Relaxed surfaces of Te4PbBi (R-3m)

Miller indices refer to the conventional cell with roughly a = 4.4 Å, c = 75.2 Å. A slab's termination, or an adsorbate's site, needn't be the most stable one. Unless it was free, the lattice is the bulk crystal's, which may come from another functional.

A (0001) slab (2 Bi, 2 Pb and 8 Te atoms), relaxed in r2SCAN with the first 6 atoms held:
12
Lattice="4.4386 0 0 -2.2193 3.844 0 0 0 36.4366" pbc="T T F"
Te 0 2.563 13.857
Bi 0 0 15.54
Te 2.219 1.281 17.59
Pb 0 2.563 19.554
Te 0 0 21.532
Pb 2.219 1.281 23.509
Te 0 0 7.382
Te 0 2.563 9.084
Te 2.219 1.281 10.804
Te 0 2.563 25.453
Bi 0 0 27.514
Te 2.219 1.281 29.182

A (0 1 -1 11) slab (16 Bi, 16 Pb and 64 Te atoms), relaxed in r2SCAN with the first 46 atoms held:
96
Lattice="8.8772 0 0 2.2193 28.8529 0 0 0 27.8764" pbc="T T F"
Te 4.439 24.909 11.538
Te 8.877 24.909 11.538
Bi 2.219 22.815 11.834
Bi 6.658 22.815 11.834
Te 4.439 20.4 11.95
Te 8.877 20.4 11.95
Te 2.219 28.327 11.983
Te 6.658 28.327 11.983
Pb 2.219 18.06 12.109
Pb 6.658 18.06 12.109
Te 4.439 15.709 12.261
Te 8.877 15.709 12.261
Pb 2.219 13.357 12.413
Pb 6.658 13.357 12.413
Te 2.219 3.09 12.539
Te 6.658 3.09 12.539
Te 4.439 11.018 12.572
Te 8.877 11.018 12.572
Bi 2.219 8.602 12.688
Bi 6.658 8.602 12.688
Te 4.439 6.508 12.984
Te 8.877 6.508 12.984
Te 2.219 0.343 13.938
Te 6.658 0.343 13.938
Te 2.219 23.031 14.892
Te 6.658 23.031 14.892
Bi 4.439 20.937 15.188
Bi 8.877 20.937 15.188
Te 2.219 18.522 15.305
Te 6.658 18.522 15.305
Te 4.439 26.449 15.337
Te 8.877 26.449 15.337
Pb 4.439 16.182 15.463
Pb 8.877 16.182 15.463
Te 2.219 13.831 15.615
Te 6.658 13.831 15.615
Pb 4.439 11.48 15.767
Pb 8.877 11.48 15.767
Te 4.439 1.213 15.893
Te 8.877 1.213 15.893
Te 2.219 9.14 15.926
Te 6.658 9.14 15.926
Bi 4.439 6.724 16.042
Bi 8.877 6.724 16.042
Te 2.219 4.63 16.338
Te 6.658 4.63 16.338
Te 6.658 3.945 8.029
Te 2.194 26.897 8.199
Te 6.682 26.894 8.196
Bi 8.878 24.981 8.542
Te 2.224 22.374 8.629
Te 6.652 22.375 8.629
Bi 4.438 25.012 8.562
Te 6.66 1.169 8.789
Pb 4.439 20.288 8.865
Pb 8.875 20.292 8.867
Te 2.219 0.989 8.956
Te 2.219 17.716 9.017
Te 6.658 17.714 9.018
Pb 4.432 15.535 9.2
Pb 8.879 15.534 9.201
Te 4.437 4.87 9.322
Te 8.877 4.872 9.324
Te 2.221 13.022 9.284
Te 6.659 13.015 9.277
Bi 4.445 10.738 9.638
Bi 8.869 10.738 9.638
Te 2.22 8.545 9.69
Te 6.659 8.559 9.683
Te 4.313 2.101 10.658
Te 9.002 2.101 10.657
Te 6.784 27.438 17.219
Te 10.972 27.438 17.219
Bi 2.228 18.801 18.239
Bi 6.651 18.801 18.238
Te 4.437 20.98 18.194
Te 8.876 20.995 18.187
Te 4.437 16.525 18.6
Te 8.876 16.518 18.593
Te 2.219 24.668 18.552
Te 6.659 24.669 18.554
Pb 2.218 14.006 18.676
Pb 6.665 14.005 18.676
Te 4.439 11.825 18.858
Te 8.877 11.824 18.86
Te 8.877 28.551 18.921
Pb 2.221 9.248 19.01
Pb 6.657 9.252 19.012
Te 4.436 28.371 19.087
Te 4.444 7.164 19.247
Te 8.873 7.166 19.247
Bi 6.659 4.528 19.314
Bi 2.219 4.558 19.334
Te 4.415 2.646 19.68
Te 8.902 2.643 19.677
Te 4.439 25.594 19.847

A (01-18) slab (6 Bi, 6 Pb and 24 Te atoms), relaxed in r2SCAN with the first 16 atoms held:
36
Lattice="4.4386 0 0 0 27.1829 0 0 0 25.2858" pbc="T T F"
Te 2.219 1.793 10.79
Te 0 5.24 10.81
Te 2.219 8.897 10.916
Te 0 12.344 10.935
Bi 0 26.935 11.342
Te 2.219 24.552 11.756
Pb 0 22.25 12.202
Te 2.219 6.344 12.643
Te 2.219 19.935 12.643
Pb 0 17.621 13.084
Te 2.219 15.318 13.53
Bi 0 12.936 13.943
Te 0 0.344 14.35
Te 2.219 3.79 14.37
Te 0 7.448 14.476
Te 2.219 10.894 14.496
Te 0 3.404 7.322
Te 2.219 6.47 7.499
Bi 2.219 1.541 7.818
Te 0 26.039 8.272
Pb 2.219 23.962 8.638
Te 0 7.521 9.147
Te 0 21.449 9.066
Pb 2.219 19.307 9.585
Te 0 16.794 9.993
Bi 2.219 14.535 10.64
Bi 2.219 25.336 14.646
Te 0 23.077 15.292
Pb 2.219 20.564 15.701
Te 0 5.167 16.139
Te 0 18.422 16.219
Pb 2.219 15.908 16.648
Te 0 13.832 17.014
Bi 2.219 11.147 17.467
Te 2.219 6.218 17.787
Te 0 9.284 17.964

A (01-15) slab (12 Bi, 12 Pb and 48 Te atoms), relaxed in r2SCAN with the first 30 atoms held:
72
Lattice="8.8772 0 0 2.2193 25.9785 0 0 0 25.6357" pbc="T T F"
Te 4.439 13.86 10.757
Te 8.877 13.86 10.757
Te 4.439 25.03 10.955
Te 8.877 25.03 10.955
Te 2.219 10.222 11.153
Te 6.658 10.222 11.153
Te 4.439 6.806 11.606
Te 8.877 6.806 11.606
Pb 2.219 22.798 11.709
Pb 6.658 22.798 11.709
Bi 2.219 4.859 12.433
Bi 6.658 4.859 12.433
Te 4.439 20.579 12.467
Te 8.877 20.579 12.467
Te 4.439 11.567 12.818
Te 8.877 11.567 12.818
Te 4.439 2.556 13.169
Te 8.877 2.556 13.169
Bi 2.219 18.275 13.203
Bi 6.658 18.275 13.203
Pb 2.219 0.336 13.926
Pb 6.658 0.336 13.926
Te 4.439 16.329 14.03
Te 8.877 16.329 14.03
Te 2.219 12.912 14.482
Te 6.658 12.912 14.482
Te 2.219 24.083 14.68
Te 6.658 24.083 14.68
Te 4.439 9.275 14.879
Te 8.877 9.275 14.879
Te 8.883 0.122 7.125
Te 4.436 11.011 7.69
Te 8.88 11.018 7.686
Te 2.224 7.947 7.963
Te 6.654 7.959 7.976
Pb 4.251 24.012 8.101
Pb 9.068 23.991 8.098
Te 2.227 21.788 8.642
Bi 4.441 6.145 8.698
Bi 8.875 6.179 8.685
Te 6.661 21.631 8.772
Te 2.205 12.255 9.185
Te 6.642 12.26 9.195
Te 6.661 3.577 9.511
Te 2.2 3.611 9.577
Bi 4.516 19.412 9.702
Bi 8.789 19.526 9.726
Pb 8.866 1.356 9.866
Pb 4.441 1.667 10.139
Te 2.25 17.444 10.236
Te 6.661 17.398 10.17
Te 6.627 5.691 15.399
Te 2.216 5.737 15.466
Pb 4.437 21.467 15.497
Pb 8.889 21.778 15.77
Bi 8.966 3.609 15.91
Bi 4.361 3.722 15.934
Te 6.678 19.524 16.059
Te 2.216 19.557 16.125
Te 2.235 10.875 16.441
Te 6.673 10.879 16.451
Te 2.217 1.504 16.863
Bi 4.436 16.99 16.938
Te 6.65 1.347 16.994
Bi 8.88 16.955 16.951
Pb 6.846 25.101 17.535
Pb 10.905 25.122 17.538
Te 2.224 15.176 17.66
Te 6.653 15.188 17.673
Te 4.441 12.123 17.946
Te 8.875 12.116 17.95
Te 8.871 23.012 18.511
